Relaxed structures from a DFT study of an O vacancy in a stack of orthorhombic Hf0.5Zr0.5O2 between TiN(111) electrodes with 5.6 more O per nm²

They can include metastable forms and reference structures, such as a clean host or a free molecule. Learned potentials proposed many of the starting structures, and made any amorphous part.

A periodic cell (Hf36N60O161Ti80Zr36, net moment 1 μB), relaxed in r2SCAN:
373
Lattice="15.1531 0 0 0 10.5307 0 -0.4786 1.3889 25.1728" pbc="T T T"
Ti 1.717 2.493 0.031
Ti 7.696 2.522 0.012
Ti 4.669 2.567 0.014
Ti 9.178 5.086 0.03
Ti 12.287 5.242 0.017
Ti 1.692 7.773 0.042
Ti 4.652 7.84 0.009
Ti 7.73 7.799 0.003
Ti 10.731 7.817 0.02
Ti 9.189 10.345 0.034
Ti 3.17 10.368 0.046
Ti 3.207 5.122 0.069
N 12.249 3.454 1.002
N 1.665 0.769 1.132
N 4.683 0.788 1.119
N 7.695 0.777 1.126
N 10.717 0.772 1.096
N 13.774 0.839 1.054
N 0.181 3.435 1.078
N 6.191 3.433 1.114
N 1.65 6.028 1.119
N 7.698 6.043 1.12
N 10.744 6.017 1.071
N 4.688 6.071 1.139
N 13.78 6.085 1.11
N 0.133 8.702 1.075
N 6.198 8.695 1.105
N 12.271 8.72 1.081
N 3.187 3.399 1.167
N 9.188 3.375 1.161
N 9.219 8.641 1.155
N 3.172 8.661 1.168
Ti 13.787 4.316 2.246
Ti 0.12 1.665 2.281
Ti 3.16 1.662 2.308
Ti 6.192 1.672 2.305
Ti 9.224 1.653 2.298
Ti 12.277 1.693 2.253
Ti 1.66 4.295 2.296
Ti 4.697 4.29 2.332
Ti 7.691 4.28 2.324
Ti 10.725 4.277 2.273
Ti 0.115 6.936 2.293
Ti 3.188 6.94 2.325
Ti 6.193 6.936 2.301
Ti 9.226 6.925 2.299
Ti 12.275 6.953 2.292
Ti 7.705 9.549 2.319
Ti 1.663 9.566 2.296
Ti 4.684 9.552 2.318
Ti 10.732 9.56 2.283
Ti 13.774 9.599 2.265
N 1.645 2.548 3.539
N 10.745 2.545 3.528
N 13.775 2.561 3.509
N 0.132 5.186 3.528
N 9.22 5.159 3.549
N 12.262 5.186 3.511
N 1.639 7.812 3.538
N 10.75 7.808 3.534
N 13.775 7.827 3.522
N 0.13 10.455 3.53
N 12.263 10.464 3.51
N 4.685 2.532 3.567
N 7.708 2.526 3.569
N 3.168 5.178 3.559
N 6.192 5.161 3.569
N 4.687 7.803 3.572
N 7.709 7.79 3.564
N 3.17 10.443 3.557
N 6.193 10.424 3.562
N 9.218 10.428 3.551
Ti 1.637 0.806 4.788
Ti 4.69 0.781 4.809
Ti 7.694 0.764 4.809
Ti 10.739 0.797 4.779
Ti 13.772 0.796 4.774
Ti 0.125 3.436 4.77
Ti 3.162 3.423 4.804
Ti 6.206 3.383 4.837
Ti 9.231 3.422 4.801
Ti 12.271 3.44 4.756
Ti 4.689 6.046 4.812
Ti 7.692 6.027 4.812
Ti 1.64 6.069 4.79
Ti 10.736 6.051 4.776
Ti 13.778 6.057 4.784
Ti 6.202 8.647 4.827
Ti 0.123 8.701 4.777
Ti 3.156 8.689 4.803
Ti 9.229 8.681 4.788
Ti 12.276 8.707 4.76
N 12.261 1.699 5.949
N 10.745 4.328 5.941
N 12.263 6.962 5.947
N 10.748 9.601 5.926
N 6.187 1.62 6.025
N 0.136 1.678 5.981
N 3.162 1.693 5.955
N 9.239 1.654 5.973
N 7.716 4.245 6.039
N 1.64 4.322 5.955
N 4.669 4.282 5.997
N 13.765 4.315 5.967
N 0.136 6.944 5.98
N 6.183 6.881 6.025
N 9.242 6.914 5.964
N 3.164 6.961 5.964
N 4.666 9.546 5.991
N 7.716 9.513 6.022
N 1.64 9.59 5.958
N 13.763 9.586 5.968
Ti 10.763 2.598 7.041
Ti 12.214 5.206 7.027
Ti 10.761 7.88 7.022
Ti 12.212 10.473 7.036
Ti 7.722 2.436 7.111
Ti 4.654 2.544 7.096
Ti 1.686 2.58 7.053
Ti 13.77 2.576 7.057
Ti 6.187 5.111 7.11
Ti 0.14 5.185 7.069
Ti 3.136 5.225 7.055
Ti 9.244 5.187 7.082
Ti 7.727 7.713 7.094
Ti 1.678 7.845 7.055
Ti 4.661 7.814 7.098
Ti 13.769 7.842 7.062
Ti 0.136 10.448 7.069
Ti 6.186 10.375 7.099
Ti 9.247 10.441 7.077
Ti 3.14 10.494 7.051
O 1.617 0.853 8.338
O 10.739 0.863 8.276
O 3.162 3.499 8.292
O 12.303 3.511 8.319
O 1.617 6.121 8.338
O 10.746 6.157 8.256
O 3.16 8.766 8.284
O 12.285 8.769 8.32
O 9.294 8.573 8.392
O 4.561 0.644 8.522
O 7.571 0.636 8.491
O 13.95 0.796 8.53
O 6.331 3.236 8.502
O 9.345 3.263 8.517
O -0.038 3.426 8.526
O 4.562 5.915 8.529
O 7.563 5.892 8.507
O 13.959 6.06 8.54
O 6.354 8.515 8.514
O -0.049 8.692 8.538
Hf 0.458 1.775 9.795
Hf 13.44 4.407 9.804
Hf 0.46 7.038 9.804
Hf 8.006 9.458 9.826
Hf 13.436 9.666 9.811
Hf 5.849 1.578 9.892
Hf 8.067 4.199 9.889
Hf 5.871 6.825 9.905
Hf 10.591 1.895 10.042
Hf 3.302 4.58 10.035
Hf 10.608 7.16 10.021
Hf 3.298 9.845 10.029
O 1.838 3.173 10.655
O 9.306 5.709 10.696
O 12.075 5.773 10.664
O 1.84 8.439 10.653
O 12.045 11.032 10.652
O 4.602 3.132 10.787
O 4.594 8.402 10.772
O 9.257 11.047 10.796
O 1.896 0.63 10.877
O 7.226 2.588 10.923
O 12.001 3.226 10.852
O 6.642 5.182 10.871
O 1.902 5.892 10.875
O 12.045 8.475 10.858
O 6.66 10.488 10.885
O 7.179 7.898 10.97
O 9.494 8.603 10.993
O 14.501 3.178 11.138
O 14.556 11.068 11.136
O 14.565 5.815 11.161
O 14.519 8.441 11.161
O 4.429 0.663 11.262
O 9.48 3.282 11.278
O 4.433 5.936 11.265
Zr 3.075 2.109 12.104
Zr 10.824 4.703 12.119
Zr 3.082 7.378 12.102
Zr 10.778 9.921 12.136
Zr 13.027 1.889 12.152
Zr 0.898 4.549 12.185
Zr 13.055 7.192 12.199
Zr 0.901 9.813 12.179
O 10.626 6.842 12.34
Zr 8.43 1.694 12.427
Zr 5.487 4.336 12.431
Zr 5.49 9.588 12.42
Zr 8.49 7.09 12.469
O 1.651 3.061 13.449
O 6.881 3.081 13.441
O 11.824 3.194 13.405
O 12.384 5.64 13.392
O 7.068 5.711 13.403
O 2.127 5.843 13.442
O 7.046 10.969 13.413
O 12.3 10.974 13.429
O 1.659 8.333 13.452
O 6.905 8.339 13.47
O 11.91 8.537 13.452
O 2.12 11.105 13.452
O 4.324 2.656 13.703
O 4.346 7.921 13.689
O 9.685 5.214 13.837
O 9.667 10.555 13.796
O 14.195 2.436 13.887
O -0.196 5.066 13.933
O 14.215 7.705 13.9
O -0.227 10.354 13.894
O 9.22 2.577 14.093
O 4.714 5.234 14.101
O 4.706 10.493 14.091
Hf 10.923 1.605 14.626
Hf 10.879 6.905 14.571
Hf 0.719 1.563 14.712
Hf 5.851 1.598 14.72
Hf 3.036 4.232 14.663
Hf 8.094 4.241 14.718
Hf 13.248 4.19 14.67
Hf 0.735 6.825 14.715
Hf 5.89 6.868 14.716
Hf 3.035 9.497 14.671
Hf 8.156 9.457 14.68
Hf 13.259 9.497 14.704
O 11.866 2.979 15.912
O 12.206 5.622 15.858
O 11.859 8.246 15.911
O 12.216 10.875 15.935
O 1.757 2.945 15.965
O 6.78 3 15.989
O 2.108 5.583 15.974
O 7.142 5.622 15.978
O 1.766 8.211 15.971
O 6.786 8.282 16.011
O 2.096 10.847 15.984
O 7.168 10.901 15.952
O 9.86 1.092 16.424
O 4.116 3.705 16.418
O 9.855 6.361 16.368
O 4.125 8.975 16.416
O 9.197 8.995 16.406
O -0.285 1.037 16.464
O 4.796 1.118 16.496
O 9.138 3.746 16.483
O 14.239 3.685 16.457
O -0.269 6.31 16.465
O 4.802 6.387 16.499
O 14.261 8.955 16.451
Zr 10.842 4.601 17.149
Zr 13.204 1.936 17.219
Zr 8.203 1.951 17.23
Zr 8.218 7.209 17.21
Zr 13.207 7.21 17.175
Zr 5.783 9.854 17.239
Zr 10.835 9.852 17.215
Zr 3.127 1.951 17.28
Zr 0.738 4.564 17.264
Zr 5.752 4.585 17.27
Zr 3.144 7.217 17.273
Zr 0.739 9.835 17.295
O 12.207 5.853 18.419
O 11.832 3.218 18.462
O 7.152 5.897 18.522
O 11.862 8.483 18.468
O 7.155 11.148 18.519
O 12.203 11.123 18.53
O 1.764 3.256 18.576
O 6.812 3.264 18.573
O 2.096 5.883 18.567
O 1.784 8.526 18.584
O 6.803 8.53 18.581
O 2.085 11.163 18.584
O 14.259 2.533 18.943
O 9.804 5.19 18.885
O 9.22 7.834 18.941
O 14.259 7.837 18.935
O 9.192 2.54 18.991
O 4.156 2.586 19.024
O -0.301 5.188 18.985
O 4.728 5.201 19.002
O 4.165 7.846 19.024
O -0.291 10.445 19.038
O 9.808 10.44 18.965
O 4.736 10.471 18.986
Hf 13.162 4.271 19.696
Hf 10.894 6.905 19.707
Hf 0.709 1.668 19.819
Hf 5.826 1.661 19.762
Hf 10.849 1.658 19.759
Hf 3.094 4.295 19.838
Hf 8.216 4.302 19.777
Hf 0.705 6.925 19.767
Hf 5.832 6.928 19.772
Hf 8.182 9.536 19.793
Hf 13.176 9.521 19.757
Hf 3.142 9.554 19.832
O 12.184 5.607 20.936
O 11.839 2.979 21.034
O 11.82 8.25 21.026
O 7.114 5.577 21.074
O 7.12 10.855 21.072
O 12.205 10.927 21.133
O 1.702 2.981 21.171
O 6.762 2.983 21.18
O 2.081 5.626 21.171
O 6.804 8.217 21.203
O 1.688 8.252 21.179
O 2.127 10.875 21.173
O 9.716 6.253 21.283
O 9.223 3.625 21.442
O 14.206 3.637 21.351
O -0.338 6.344 21.413
O 4.744 6.289 21.419
O 14.161 8.964 21.431
O 9.743 11.522 21.398
O 4.758 11.556 21.422
O 4.122 3.645 21.546
O 4.135 8.883 21.55
O 9.218 8.879 21.47
O -0.304 11.547 21.524
Zr 8.202 1.93 22.229
Zr 10.823 9.811 22.22
Zr 3.157 1.925 22.264
Zr 13.269 2.053 22.332
Zr 10.846 4.675 22.281
Zr 3.144 7.12 22.302
Zr 8.227 7.088 22.28
Zr 0.606 9.795 22.261
Zr 0.465 4.692 22.358
Zr 5.699 4.674 22.38
Zr 5.7 9.921 22.387
Zr 13.258 7.237 22.495
O 11.702 6.253 23.312
O 14.05 5.466 23.608
O 11.83 3.183 23.73
O 11.84 8.764 23.722
O -0.301 3.005 23.827
O 9.552 5.307 23.785
O 7.012 5.815 23.755
O -0.271 8.383 23.818
O 7.165 11.002 23.774
O 5.709 3.186 23.904
O 1.43 5.682 23.925
O 4.207 5.706 23.86
O 5.706 8.469 23.923
O 1.21 10.893 23.934
O 4.21 10.955 23.859
O 13.307 11.149 23.883
O 8.644 2.846 23.994
O 2.718 2.962 23.978
O 8.707 8.182 23.978
O 2.703 8.262 23.968
O 10.213 10.886 23.956
Ti 13.378 3.988 25.079
Ti -0.355 6.606 25.104
Ti 13.298 9.212 25.104
Ti -0.308 11.877 25.145
Ti 11.764 11.865 25.148
Ti 10.17 3.904 25.162
Ti 5.678 6.583 25.167
Ti 5.706 11.844 25.156

A periodic cell (Hf36N60O161Ti80Zr36, net moment 1.9 μB), relaxed in HSE06:
373
Lattice="15.1531 0 0 0 10.5307 0 -0.4786 1.3889 25.1728" pbc="T T T"
Ti 10.671 2.459 0.027
Ti 9.208 5.064 0.049
Ti 10.766 7.768 0.03
Ti 12.252 10.429 0.023
Ti 7.678 2.419 0.075
Ti 1.714 2.5 0.085
Ti 3.219 5.065 0.075
Ti 12.31 5.185 0.068
Ti 7.698 7.7 0.053
Ti 1.692 7.78 0.087
Ti 3.191 10.322 0.058
Ti 9.232 10.345 0.071
N 1.671 0.734 1.129
N 4.708 0.764 1.128
N 10.744 0.75 1.143
N 13.764 0.848 1.089
N 0.188 3.441 1.1
N 6.188 3.412 1.123
N 12.245 3.441 1.051
N 1.667 6.003 1.12
N 4.706 6.046 1.143
N 10.767 5.991 1.095
N 0.132 8.693 1.087
N 6.198 8.679 1.119
N 12.282 8.696 1.095
N 7.742 0.728 1.168
N 9.182 3.339 1.18
N 3.183 3.39 1.203
N 7.75 5.995 1.153
N 13.775 6.076 1.18
N 9.216 8.609 1.154
N 3.16 8.653 1.196
Ti 6.253 1.609 2.334
Ti 9.244 1.638 2.303
Ti 0.153 1.661 2.296
Ti 3.175 1.674 2.276
Ti 12.267 1.715 2.263
Ti 1.695 4.32 2.322
Ti 7.671 4.316 2.317
Ti 10.722 4.295 2.269
Ti 13.82 4.306 2.253
Ti 0.14 6.92 2.308
Ti 6.26 6.883 2.319
Ti 9.253 6.902 2.291
Ti 3.214 6.961 2.294
Ti 12.273 6.977 2.281
Ti 4.668 9.46 2.346
Ti 1.707 9.586 2.334
Ti 7.687 9.586 2.325
Ti 10.742 9.575 2.272
Ti 13.797 9.585 2.253
Ti 4.691 4.202 2.37
N 1.664 2.545 3.534
N 10.754 2.522 3.535
N 13.78 2.558 3.513
N 0.153 5.174 3.534
N 12.268 5.179 3.519
N 1.656 7.806 3.531
N 10.761 7.788 3.529
N 13.783 7.823 3.523
N 0.149 10.44 3.527
N 12.279 10.453 3.512
N 4.7 2.521 3.569
N 7.714 2.506 3.565
N 6.191 5.134 3.571
N 9.209 5.147 3.558
N 3.185 5.163 3.557
N 4.701 7.786 3.575
N 7.718 7.771 3.558
N 3.183 10.426 3.554
N 6.191 10.399 3.564
N 9.216 10.408 3.556
Ti 7.692 0.716 4.846
Ti 1.623 0.786 4.798
Ti 4.668 0.778 4.763
Ti 10.745 0.754 4.792
Ti 13.791 0.778 4.772
Ti 0.119 3.418 4.779
Ti 3.176 3.378 4.843
Ti 6.236 3.368 4.85
Ti 9.274 3.398 4.782
Ti 12.284 3.411 4.774
Ti 1.63 6.048 4.803
Ti 4.67 6.041 4.765
Ti 7.687 5.983 4.843
Ti 10.745 6.013 4.782
Ti 13.795 6.04 4.788
Ti 3.168 8.642 4.842
Ti 6.227 8.637 4.839
Ti 9.261 8.646 4.773
Ti 0.111 8.692 4.785
Ti 12.288 8.678 4.776
N 3.162 1.675 5.922
N 12.255 1.704 5.932
N 1.66 4.33 5.948
N 10.756 4.319 5.901
N 13.767 4.319 5.947
N 3.171 6.942 5.93
N 12.258 6.965 5.931
N 10.755 9.589 5.893
N 13.762 9.589 5.946
N 6.173 1.595 6.004
N 9.238 1.645 5.962
N 0.145 1.69 5.951
N 7.752 4.238 6.011
N 4.69 4.285 5.983
N 6.176 6.854 6.008
N 9.24 6.898 5.953
N 0.151 6.96 5.954
N 4.686 9.55 5.973
N 7.754 9.508 5.992
N 1.659 9.595 5.951
Ti 1.7 2.582 7.015
Ti 10.742 2.61 7.013
Ti 13.787 2.576 7.034
Ti 3.174 5.24 7.028
Ti 12.212 5.209 6.983
Ti 1.701 7.84 7.017
Ti 7.722 7.75 7.049
Ti 13.788 7.843 7.039
Ti 10.741 7.884 6.992
Ti 0.136 10.469 7.047
Ti 3.183 10.507 7.021
Ti 12.22 10.48 6.997
Ti 4.664 2.51 7.104
Ti 7.714 2.46 7.076
Ti 6.186 5.065 7.126
Ti 0.14 5.202 7.051
Ti 9.259 5.154 7.09
Ti 4.678 7.779 7.106
Ti 6.192 10.337 7.103
Ti 9.259 10.415 7.082
O 10.75 6.151 8.244
O 1.615 0.871 8.315
O 10.74 0.858 8.263
O 3.171 3.498 8.276
O 12.313 3.523 8.293
O 1.616 6.139 8.317
O 3.168 8.765 8.267
O 12.295 8.777 8.293
O 9.293 8.549 8.388
O 4.556 0.634 8.515
O 7.548 0.592 8.475
O 13.967 0.761 8.522
O 6.339 3.196 8.484
O 9.342 3.255 8.506
O -0.052 3.393 8.519
O 7.534 5.844 8.498
O 4.556 5.903 8.527
O 13.981 6.026 8.536
O 6.364 8.475 8.494
O -0.066 8.66 8.533
Hf 0.46 1.756 9.787
Hf 13.438 4.387 9.794
Hf 0.463 7.019 9.797
Hf 8.013 9.436 9.826
Hf 13.436 9.642 9.798
Hf 5.851 1.552 9.887
Hf 8.071 4.179 9.891
Hf 5.876 6.798 9.901
Hf 10.593 1.868 10.046
Hf 3.304 4.554 10.039
Hf 10.606 7.136 10.024
Hf 3.297 9.818 10.033
O 1.836 3.151 10.661
O 9.309 5.687 10.702
O 12.072 5.748 10.677
O 1.84 8.418 10.66
O 12.045 11.006 10.661
O 4.608 3.114 10.798
O 12.003 3.199 10.847
O 4.601 8.383 10.782
O 12.053 8.446 10.848
O 9.252 11.031 10.804
O 1.894 0.605 10.87
O 7.252 2.542 10.899
O 6.628 5.141 10.867
O 1.902 5.868 10.867
O 7.21 7.853 10.94
O 6.639 10.441 10.87
O 9.513 8.601 10.993
O 14.497 3.161 11.13
O 14.556 11.053 11.129
O 14.568 5.799 11.154
O 14.519 8.426 11.154
O 4.422 0.653 11.255
O 9.49 3.268 11.276
O 4.43 5.924 11.261
Zr 3.073 2.104 12.106
Zr 10.824 4.695 12.124
Zr 3.082 7.373 12.105
Zr 10.778 9.922 12.133
Zr 13.023 1.879 12.156
Zr 0.901 4.542 12.185
Zr 13.052 7.183 12.199
Zr 0.901 9.806 12.18
O 10.626 6.828 12.333
Zr 8.441 1.693 12.429
Zr 5.467 4.34 12.438
Zr 5.466 9.593 12.422
Zr 8.495 7.087 12.47
O 1.65 3.059 13.448
O 6.878 3.087 13.428
O 11.828 3.195 13.4
O 12.372 5.645 13.399
O 7.051 5.712 13.4
O 2.109 5.844 13.436
O 11.911 8.534 13.438
O 7.038 10.978 13.402
O 12.286 10.974 13.433
O 2.102 11.106 13.445
O 1.658 8.332 13.452
O 6.894 8.348 13.452
O 4.324 2.67 13.691
O 4.344 7.935 13.679
O 9.674 5.219 13.822
O 9.646 10.568 13.768
O 14.185 2.438 13.878
O -0.204 5.067 13.918
O 14.209 7.708 13.886
O -0.236 10.355 13.881
O 9.218 2.589 14.081
O 4.698 5.248 14.091
O 4.693 10.507 14.079
Hf 10.914 1.61 14.63
Hf 10.87 6.906 14.572
Hf 0.707 1.564 14.714
Hf 5.848 1.605 14.716
Hf 3.026 4.238 14.665
Hf 8.086 4.25 14.714
Hf 13.243 4.194 14.677
Hf 0.722 6.826 14.717
Hf 5.886 6.875 14.711
Hf 3.026 9.503 14.672
Hf 8.146 9.46 14.674
Hf 13.251 9.496 14.705
O 11.869 2.976 15.918
O 12.181 5.616 15.872
O 11.863 8.243 15.909
O 12.192 10.872 15.943
O 1.761 2.943 15.967
O 6.784 3.006 15.985
O 2.081 5.581 15.977
O 7.125 5.63 15.978
O 1.771 8.207 15.974
O 6.79 8.29 16.002
O 2.068 10.844 15.984
O 7.148 10.907 15.951
O 9.835 1.096 16.421
O 4.118 3.712 16.415
O 9.832 6.364 16.37
O 4.126 8.982 16.414
O 9.197 9.001 16.404
O 14.265 8.95 16.445
O -0.314 1.035 16.46
O 4.774 1.126 16.488
O 9.142 3.75 16.477
O 14.246 3.68 16.454
O -0.301 6.307 16.456
O 4.781 6.396 16.494
Zr 8.194 1.972 17.233
Zr 13.198 1.95 17.23
Zr 10.823 4.619 17.165
Zr 8.209 7.227 17.21
Zr 13.196 7.224 17.186
Zr 5.769 9.875 17.235
Zr 10.817 9.87 17.225
Zr 3.124 1.973 17.284
Zr 0.72 4.583 17.271
Zr 5.739 4.606 17.268
Zr 3.138 7.235 17.279
Zr 0.721 9.851 17.3
O 12.186 5.88 18.431
O 11.826 3.244 18.466
O 7.137 5.918 18.514
O 11.85 8.504 18.464
O 12.184 11.148 18.534
O 7.142 11.171 18.515
O 1.755 3.283 18.573
O 6.801 3.287 18.564
O 2.077 5.91 18.567
O 1.773 8.553 18.586
O 6.79 8.552 18.564
O 2.072 11.189 18.578
O 14.244 2.56 18.947
O 9.788 5.212 18.896
O 9.198 7.856 18.941
O 14.246 7.864 18.931
O 4.142 2.615 19.019
O 9.178 2.564 18.988
O -0.317 5.215 18.981
O 4.713 5.227 18.986
O 4.149 7.874 19.019
O -0.305 10.473 19.032
O 4.726 10.498 18.974
O 9.796 10.463 18.971
Hf 13.146 4.299 19.713
Hf 10.869 6.926 19.726
Hf 0.7 1.691 19.819
Hf 5.815 1.688 19.762
Hf 10.835 1.686 19.769
Hf 3.08 4.326 19.844
Hf 8.196 4.319 19.792
Hf 0.687 6.948 19.778
Hf 5.819 6.948 19.762
Hf 13.162 9.54 19.764
Hf 3.133 9.587 19.832
Hf 8.158 9.559 19.794
O 11.838 3.005 21.041
O 12.146 5.629 20.953
O 11.805 8.288 21.02
O 7.087 5.609 21.075
O 7.094 10.887 21.08
O 12.189 10.961 21.143
O 1.713 3.006 21.163
O 6.771 3.007 21.17
O 2.057 5.664 21.182
O 6.798 8.246 21.177
O 1.685 8.285 21.193
O 2.108 10.905 21.174
O 9.69 6.284 21.32
O 14.205 3.662 21.364
O 4.718 6.315 21.405
O -0.371 6.373 21.417
O 14.157 8.991 21.437
O 4.729 11.587 21.413
O 9.723 11.556 21.413
O 9.22 3.654 21.459
O 9.198 8.913 21.477
O -0.314 11.575 21.532
O 4.121 3.675 21.551
O 4.13 8.914 21.554
Zr 8.186 1.961 22.24
Zr 10.802 9.852 22.22
Zr 3.148 1.974 22.256
Zr 13.263 2.088 22.327
Zr 10.827 4.717 22.314
Zr 8.191 7.146 22.272
Zr 3.146 7.17 22.291
Zr 0.594 9.828 22.267
Zr 0.432 4.749 22.384
Zr 5.684 4.728 22.402
Zr 5.677 9.984 22.412
Zr 13.233 7.291 22.525
O 11.688 6.312 23.346
O 14.056 5.531 23.62
O 11.861 3.226 23.725
O 7.004 5.869 23.733
O 11.902 8.865 23.653
O -0.275 3.071 23.845
O 9.586 5.274 23.843
O 4.223 5.714 23.84
O -0.224 8.411 23.817
O 4.227 10.958 23.844
O 7.13 11.048 23.771
O 5.737 3.218 23.889
O 1.45 5.652 23.943
O 5.727 8.495 23.904
O 1.236 10.875 23.938
O 13.334 11.23 23.899
O 8.654 2.825 24.013
O 2.746 2.94 24.006
O 2.735 8.237 23.995
O 8.713 8.155 23.987
O 10.222 10.883 23.98
Ti 13.378 4.006 25.072
Ti -0.379 6.641 25.114
Ti 5.705 6.651 25.136
Ti 13.306 9.136 25.085
Ti -0.321 11.874 25.137
Ti 5.728 11.902 25.13
Ti 4.187 3.998 25.159
Ti 4.168 9.265 25.161
